Relaxed crystal structures

Ho3Pd8Sb4 (Fm-3m), relaxed in r2SCAN:
{"group": "Fm-3m", "cell": {"a": 13.159}, "sites": [["Ho", "24e", 0.2261, 0, 0], ["Pd", "32f", 0.1672, 0.1672, 0.1672], ["Pd", "32f", 0.3814, 0.3814, 0.3814], ["Sb", "4a", 0, 0, 0], ["Sb", "4b", 0.5, 0.5, 0.5], ["Sb", "24d", 0, 0.25, 0.25]]}

Ho3Pd8Bi4 (Fm-3m), relaxed in r2SCAN:
{"group": "Fm-3m", "cell": {"a": 13.439}, "sites": [["Ho", "24e", 0.2291, 0, 0], ["Pd", "32f", 0.168, 0.168, 0.168], ["Pd", "32f", 0.3803, 0.3803, 0.3803], ["Bi", "4a", 0, 0, 0], ["Bi", "4b", 0.5, 0.5, 0.5], ["Bi", "24d", 0, 0.25, 0.25]]}

La3Pd8Bi4 (Fm-3m), relaxed in r2SCAN:
{"group": "Fm-3m", "cell": {"a": 13.782}, "sites": [["La", "24e", 0.2306, 0, 0], ["Pd", "32f", 0.173, 0.173, 0.173], ["Pd", "32f", 0.3786, 0.3786, 0.3786], ["Bi", "4a", 0, 0, 0], ["Bi", "4b", 0.5, 0.5, 0.5], ["Bi", "24d", 0, 0.25, 0.25]]}

Hf3Ir4Al8 (Fm-3m), relaxed in r2SCAN:
{"group": "Fm-3m", "cell": {"a": 12.318}, "sites": [["Hf", "24e", 0.2088, 0, 0], ["Ir", "4a", 0, 0, 0], ["Ir", "4b", 0.5, 0.5, 0.5], ["Ir", "24d", 0, 0.25, 0.25], ["Al", "32f", 0.1651, 0.1651, 0.1651], ["Al", "32f", 0.3792, 0.3792, 0.3792]]}

Sm3Rh8Sn4 (Fm-3m), relaxed in r2SCAN:
{"group": "Fm-3m", "cell": {"a": 13.074}, "sites": [["Sm", "24e", 0.2316, 0, 0], ["Rh", "32f", 0.1726, 0.1726, 0.1726], ["Rh", "32f", 0.3776, 0.3776, 0.3776], ["Sn", "4a", 0, 0, 0], ["Sn", "4b", 0.5, 0.5, 0.5], ["Sn", "24d", 0, 0.25, 0.25]]}

Dy3Rh8Sb4 (Fm-3m), relaxed in r2SCAN:
{"group": "Fm-3m", "cell": {"a": 12.914}, "sites": [["Dy", "24e", 0.2276, 0, 0], ["Rh", "32f", 0.166, 0.166, 0.166], ["Rh", "32f", 0.3797, 0.3797, 0.3797], ["Sb", "4a", 0, 0, 0], ["Sb", "4b", 0.5, 0.5, 0.5], ["Sb", "24d", 0, 0.25, 0.25]]}
